Relaxed surfaces of B2NP (I-42d)

Miller indices refer to the conventional cell with roughly a = 4.1 Å, c = 7.9 Å. A slab's termination, or an adsorbate's site, needn't be the most stable one. Unless it was free, the lattice is the bulk crystal's, which may come from another functional.

A (110) slab (16 B, 8 N and 8 P atoms), relaxed in r2SCAN:
32
Lattice="4.9959 0 0 -1.6041 4.7313 0 0 0 24.1789" pbc="T T F"
P -1.562 4.662 6.694
B 0.335 1.756 7.181
N 1.592 2.459 7.196
B 1.72 3.928 7.406
B 2.423 1.64 8.275
N 2.459 0.032 8.379
P 4.141 2.387 8.45
B -0.733 4.303 8.543
B 1.833 4.285 9.733
N 4.977 0.028 9.877
P 1.689 2.365 9.93
B -0.102 1.663 10.084
B -0.895 4.01 11.175
P 2.482 0.014 11.354
N 4.172 2.382 11.357
B 2.599 1.936 11.55
B 0.101 1.936 12.629
P 4.98 0.014 12.824
N 1.674 2.382 12.822
B 1.603 4.01 13.004
B 2.396 1.663 14.095
P 4.187 2.365 14.248
N 2.479 0.028 14.301
B -0.665 4.285 14.446
B 1.765 4.303 15.635
P 1.643 2.387 15.729
N 4.957 0.032 15.8
B -0.075 1.64 15.904
B -0.777 3.928 16.773
B 2.833 1.756 16.998
N 4.09 2.459 16.982
P 0.935 4.662 17.485

A (102) slab (32 B, 16 N and 16 P atoms), relaxed in r2SCAN:
64
Lattice="4.1164 0 0 0 11.5639 0 0 0 24.1064" pbc="T T F"
P 2.089 1.481 6.679
P 2.02 10.03 6.724
B 1.342 3.211 7.167
N 1.993 4.509 7.182
B 1.018 0.024 7.312
B 1.385 5.837 7.286
N 1.909 7.209 7.256
B 1.154 8.466 7.45
B 3.061 7.416 8.345
B 3.288 10.06 8.34
P 4.056 2.893 8.359
P 4.035 5.804 8.445
N 4.082 8.657 8.416
N 4.089 11.532 8.399
B 3.085 1.239 8.462
B 2.828 4.368 8.5
B 1.025 0.151 9.694
N 2.035 1.423 9.803
B 1.252 2.859 9.848
P 2.051 10.089 9.843
N 2.024 4.314 9.924
B 0.77 8.656 9.943
P 2.053 7.22 9.972
B 1.022 5.597 10.077
B 3.061 4.472 11.184
B 2.824 1.406 11.284
P 4.093 2.847 11.296
P 4.1 11.522 11.289
N 4.094 5.746 11.354
B 3.32 7.187 11.388
N 4.096 8.638 11.358
B 3.072 9.899 11.481
B 1.014 8.793 12.625
N 2.038 10.055 12.749
B 1.262 11.505 12.718
N 2.036 1.382 12.752
P 2.035 4.281 12.81
B 0.765 5.722 12.823
P 2.042 7.17 12.818
B 1.003 2.656 12.923
B 3.08 1.532 14.03
P 4.111 11.472 14.134
N 4.082 2.815 14.182
B 2.829 10.036 14.163
B 3.31 4.27 14.258
N 4.094 5.706 14.303
P 4.11 8.604 14.263
B 3.083 6.977 14.412
B 0.77 2.76 15.606
B 1.027 5.89 15.644
P 1.977 1.324 15.662
P 1.998 4.235 15.747
N 2.031 7.161 15.708
N 2.023 10.035 15.691
B 1.23 8.632 15.767
B 1.003 11.277 15.761
B 3.213 10.226 16.656
B 3.443 1.291 16.82
B 3.076 7.104 16.795
N 4.051 2.62 16.925
B 3.4 3.918 16.939
N 3.968 11.483 16.85
P 0.031 5.647 17.427
P 4.078 8.662 17.382

A (211) slab (24 B, 12 N and 12 P atoms), relaxed in r2SCAN with the first 18 atoms held:
48
Lattice="4.9959 0 0 -0.0918 7.6707 0 0 0 24.2961" pbc="T T F"
B 1.729 1.433 10.295
P 2.406 6.014 10.411
P 1.604 3.273 10.86
B 0.631 6.627 10.852
B 4.825 4.019 10.976
N 0.802 0.532 11.308
B 4.227 1.014 11.316
N 4.904 5.462 11.757
B 3.333 5.81 12.09
P 4.102 2.721 12.206
B 2.327 3.333 12.647
P 3.208 7.65 12.655
B 1.525 0.726 12.771
N 2.406 4.909 13.104
B 0.836 5.391 13.111
N 1.604 2.168 13.553
B 0.033 2.517 13.885
P 0.71 7.098 14.001
P 3.97 4.694 6.684
P 3.366 2.555 6.874
B 2.435 5.488 7.562
B 1.808 3.035 7.721
N 2.332 6.938 7.827
N 1.517 4.412 8.149
B 1.067 7.528 8.053
B 4.918 4.71 8.443
P 0.797 1.65 8.508
B 3.976 2.25 8.948
P 4.844 6.541 9.039
B 3.143 7.323 9.178
N 4.088 3.8 9.482
B 2.589 4.309 9.598
N 3.277 1.1 9.869
P 4.912 4.352 14.364
B 4.022 0.016 14.508
B 3.122 5.085 14.536
N 4.074 1.581 14.964
B 2.488 2.071 15.03
N 3.215 6.539 15.409
P 2.39 3.82 15.794
B 1.58 6.918 15.756
B 4.944 2.005 16.2
B 0.683 4.459 16.167
P 1.632 1.063 16.52
B 4.199 5.9 16.517
N 0.638 5.966 16.541
N 4.835 3.332 16.875
B 3.762 4.254 16.932

A (111) slab (64 B, 32 N and 32 P atoms), relaxed in r2SCAN with the first 44 atoms held:
128
Lattice="5.8215 0 0 0 17.253 0 0 0 24.6002" pbc="T T F"
B 3.086 4.346 10.422
B 0.176 12.972 10.422
B 5.646 4.227 10.753
B 2.735 12.854 10.753
P 1.455 5.242 10.93
N 4.366 5.242 10.93
N 1.455 13.869 10.93
P 4.366 13.869 10.93
B 1.28 1.944 11.107
B 4.19 10.57 11.107
B 4.542 1.825 11.438
B 1.631 10.452 11.438
N 0 2.84 11.615
P 2.911 2.84 11.615
P 0 11.467 11.615
N 2.911 11.467 11.615
B 0.176 8.168 11.792
B 3.086 16.795 11.792
B 2.735 8.05 12.123
B 5.646 16.676 12.123
P 1.455 0.438 12.3
N 4.366 0.438 12.3
N 1.455 9.064 12.3
P 4.366 9.064 12.3
B 4.19 5.766 12.477
B 1.28 14.392 12.477
B 1.631 5.647 12.808
B 4.542 14.274 12.808
P 0 6.662 12.985
N 2.911 6.662 12.985
N 0 15.289 12.985
P 2.911 15.289 12.985
B 0.176 3.364 13.162
B 3.086 11.99 13.162
B 2.735 3.245 13.493
B 5.646 11.872 13.493
N 1.455 4.26 13.67
P 4.366 4.26 13.67
P 1.455 12.887 13.67
N 4.366 12.887 13.67
B 4.19 0.962 13.847
B 1.28 9.588 13.847
B 1.631 0.843 14.178
B 4.542 9.47 14.178
P 2.265 2.299 6.757
N 3.573 3.43 6.93
P 2.934 0.085 7.339
P 0.187 8.598 7.275
N 4.618 14.632 7.296
B 4.323 7.742 7.4
B 1.276 16.446 7.401
N 1.797 5.855 7.52
B 1.821 7.377 7.501
B 4.674 16.125 7.473
B 5.623 13.677 7.607
N 5.821 17.024 7.644
N 3.01 8.275 7.655
B 3.027 4.732 7.76
B 0.517 5.333 7.881
P 4.573 6.005 7.997
N 5.503 12.22 8.043
P 1.543 14.697 7.959
B 3.442 14.379 8.284
B 4.095 3.072 8.36
B 4.394 11.423 8.556
B 1.672 2.635 8.673
P 0.086 3.727 8.785
P 2.831 12.541 8.795
B 3.038 9.211 8.943
N 2.905 3.817 9.03
B 0.864 11.99 8.973
B 0.118 0.501 9.067
B 5.669 9.068 9.214
N 4.359 10.059 9.339
B 2.692 0.346 9.381
P 4.333 1.428 9.482
P 1.411 10.161 9.511
N 1.439 1.343 9.556
B 3.934 15.36 9.762
B 4.502 6.559 9.999
B 1.492 15.199 10.045
B 1.208 6.938 10.139
P 2.91 7.703 10.201
N 5.747 7.685 10.211
P 5.676 16.216 10.222
N 2.77 16.279 10.268
N 5.747 10.397 14.037
N 2.901 1.819 14.33
P 0.067 1.885 14.36
P 2.916 10.525 14.433
B 0.145 15.8 14.497
B 3.114 7.242 14.553
B 5.636 7.149 14.836
N 4.408 8.048 14.763
B 2.715 15.66 14.866
N 1.458 16.661 15.042
P 1.427 8.191 15.096
P 4.323 16.671 15.055
B 1.288 4.779 15.247
B 4.248 13.343 15.154
B 4.55 4.589 15.586
B 1.619 13.262 15.635
N 2.873 14.242 15.649
P 2.944 5.649 15.747
N 5.801 5.651 15.786
P 0.013 14.41 15.789
B 3.096 2.329 15.961
N 4.436 3.094 16.151
B 1.343 0.199 16.368
B 5.658 2.285 16.381
P 1.475 3.316 16.464
B 2.716 10.993 16.498
N 1.522 11.981 16.474
N 0.023 0.84 16.71
P 4.272 12.247 16.769
B 0.252 11.499 16.896
B 3.774 14.209 16.857
B 4.672 17.153 16.944
B 0.118 6.569 17.03
B 1.515 8.73 17.072
B 4.782 15.493 17.106
N 2.771 9.626 17.236
P 2.925 0.823 17.321
B 2.691 6.59 17.339
N 1.399 7.196 17.472
B 4.036 9.046 17.548
P 5.788 9.805 17.586
P 4.329 7.179 18.084
